Relaxed structures: Fm-3m Al(100) on Pnma PtSi(011)

10 cells of Al(100) on 2 of PtSi(011), with [011] along [100]; the film is strained by −0.3% and −1.3% in the plane and +1.0% along its normal. The learned potential PET-MAD placed the film on the substrate, for up to three pairs of terminations. DFT then relaxed up to 6 Å on each side of the interface, with the rest of the substrate held and the rest of the film rigid, and the same atoms of each slab alone.

The interface (Al60Pt32Si32), relaxed in r2SCAN+rVV10:
124
Lattice="5.6106 0 0 0 13.8836 0 0 0 35.84" pbc="T T F"
Si 4.641 3.049 6.501
Si 3.775 6.523 6.506
Si 4.641 9.991 6.501
Si 3.775 13.465 6.506
Pt 2.801 1.65 7.315
Pt 5.607 5.12 7.318
Pt 2.801 8.592 7.315
Pt 5.607 12.062 7.318
Pt 2.845 4.506 7.548
Pt 2.845 11.448 7.548
Pt 5.565 1.035 7.553
Pt 5.565 7.977 7.553
Si 1.015 3.086 8.279
Si 1.785 6.557 8.283
Si 1.015 10.027 8.279
Si 1.785 13.499 8.283
Si 3.838 1.318 9.431
Si 4.578 4.788 9.434
Si 3.838 8.26 9.431
Si 4.578 11.73 9.434
Pt 2.805 3.368 10.301
Pt 5.609 6.839 10.304
Pt 2.805 10.31 10.301
Pt 5.609 13.781 10.304
Pt 0.022 2.785 10.565
Pt 2.782 6.256 10.563
Pt 0.022 9.727 10.565
Pt 2.782 13.198 10.563
Si 1.81 1.371 11.438
Si 0.995 4.842 11.438
Si 1.81 8.313 11.438
Si 0.995 11.784 11.438
Si 3.809 3.135 12.502
Si 4.591 6.591 12.494
Si 3.788 10.101 12.517
Si 4.592 13.555 12.507
Pt 5.577 8.65 13.333
Pt 5.596 1.726 13.36
Pt 2.822 5.186 13.376
Pt 2.826 12.184 13.466
Pt 2.803 1.159 13.646
Pt 0.012 4.598 13.619
Pt 2.783 8.076 13.63
Pt 0 11.518 13.558
Si 1.002 13.595 14.428
Si 1.784 3.185 14.545
Si 0.999 6.667 14.498
Si 1.774 10.146 14.475
Si 4.526 1.441 15.635
Si 3.799 4.934 15.616
Si 4.62 8.401 15.584
Si 3.758 11.969 15.721
Pt 0.001 10.47 16.333
Pt 0.022 3.556 16.39
Pt 2.78 7.032 16.406
Pt 2.846 9.85 16.623
Pt 0.033 13.316 16.575
Pt 2.849 2.92 16.747
Pt 5.552 6.399 16.686
Pt 2.896 0.078 17.019
Si 0.924 1.52 17.414
Si 1.819 5.044 17.405
Si 1.02 8.501 17.479
Si 1.722 11.828 17.523
Al 5.518 4.442 19.102
Al 2.841 7.116 19.132
Al 2.89 1.653 19.23
Al 5.504 10.028 19.21
Al 5.569 7.183 19.333
Al 2.768 10.02 19.278
Al 0.013 12.807 19.311
Al 2.903 12.849 19.433
Al 2.815 4.326 19.482
Al 0.013 1.713 19.63
Al 4.2 8.592 21.233
Al 1.375 5.836 21.29
Al 4.186 5.81 21.308
Al 1.405 8.605 21.268
Al 1.387 11.359 21.312
Al 4.21 11.365 21.295
Al 1.448 0.252 21.359
Al 4.233 0.266 21.41
Al 1.426 3.068 21.389
Al 4.227 3.056 21.43
Al 0.011 1.658 23.43
Al 2.803 1.655 23.401
Al 0.02 4.449 23.392
Al 2.816 4.46 23.414
Al 2.798 7.215 23.353
Al 5.609 7.222 23.362
Al 0.006 9.971 23.368
Al 2.806 9.98 23.376
Al 0.022 12.746 23.389
Al 2.819 12.739 23.399
Al 1.411 0.267 25.42
Al 4.216 0.267 25.42
Al 1.411 3.044 25.42
Al 4.216 3.044 25.42
Al 1.411 5.821 25.42
Al 4.216 5.821 25.42
Al 1.411 8.597 25.42
Al 4.216 8.597 25.42
Al 1.411 11.374 25.42
Al 4.216 11.374 25.42
Al 0.007 1.654 27.447
Al 2.812 1.654 27.447
Al 0.007 4.431 27.447
Al 2.812 4.431 27.447
Al 0.007 7.207 27.447
Al 2.812 7.207 27.447
Al 0.007 9.984 27.447
Al 2.812 9.984 27.447
Al 0.007 12.761 27.447
Al 2.812 12.761 27.447
Al 1.41 0.264 29.488
Al 4.215 0.264 29.488
Al 1.41 3.041 29.488
Al 4.215 3.041 29.488
Al 1.41 5.818 29.488
Al 4.215 5.818 29.488
Al 1.41 8.594 29.488
Al 4.215 8.594 29.488
Al 1.41 11.371 29.488
Al 4.215 11.371 29.488

The strained slab of Fm-3m Al(100) alone (Al60), relaxed in r2SCAN+rVV10:
60
Lattice="5.6106 0 0 0 13.8836 0 0 0 24" pbc="T T F"
Al 0.012 1.654 6.917
Al 2.817 1.654 6.917
Al 0.012 4.431 6.917
Al 2.817 4.431 6.917
Al 0.012 7.207 6.917
Al 2.817 7.207 6.917
Al 0.012 9.984 6.917
Al 2.817 9.984 6.917
Al 0.012 12.761 6.917
Al 2.817 12.761 6.917
Al 1.414 0.266 8.957
Al 4.219 0.266 8.957
Al 1.414 3.043 8.957
Al 4.219 3.043 8.957
Al 1.414 5.819 8.957
Al 4.219 5.819 8.957
Al 1.414 8.596 8.957
Al 4.219 8.596 8.957
Al 1.414 11.373 8.957
Al 4.219 11.373 8.957
Al 0.011 1.654 10.984
Al 2.817 1.654 10.984
Al 0.011 4.431 10.984
Al 2.817 4.431 10.984
Al 0.011 7.208 10.984
Al 2.817 7.208 10.984
Al 0.011 9.984 10.984
Al 2.817 9.984 10.984
Al 0.011 12.761 10.984
Al 2.817 12.761 10.984
Al 1.415 0.267 13.015
Al 4.22 0.267 13.015
Al 1.415 3.043 13.015
Al 4.22 3.043 13.015
Al 1.415 5.82 13.015
Al 4.22 5.82 13.015
Al 1.415 8.597 13.015
Al 4.22 8.597 13.015
Al 1.415 11.373 13.015
Al 4.22 11.373 13.015
Al 0.011 1.653 15.042
Al 2.816 1.653 15.042
Al 0.011 4.43 15.042
Al 2.816 4.43 15.042
Al 0.011 7.207 15.042
Al 2.816 7.207 15.042
Al 0.011 9.983 15.042
Al 2.816 9.983 15.042
Al 0.011 12.76 15.042
Al 2.816 12.76 15.042
Al 1.414 0.264 17.083
Al 4.219 0.264 17.083
Al 1.414 3.04 17.083
Al 4.219 3.04 17.083
Al 1.414 5.817 17.083
Al 4.219 5.817 17.083
Al 1.414 8.594 17.083
Al 4.219 8.594 17.083
Al 1.414 11.371 17.083
Al 4.219 11.371 17.083
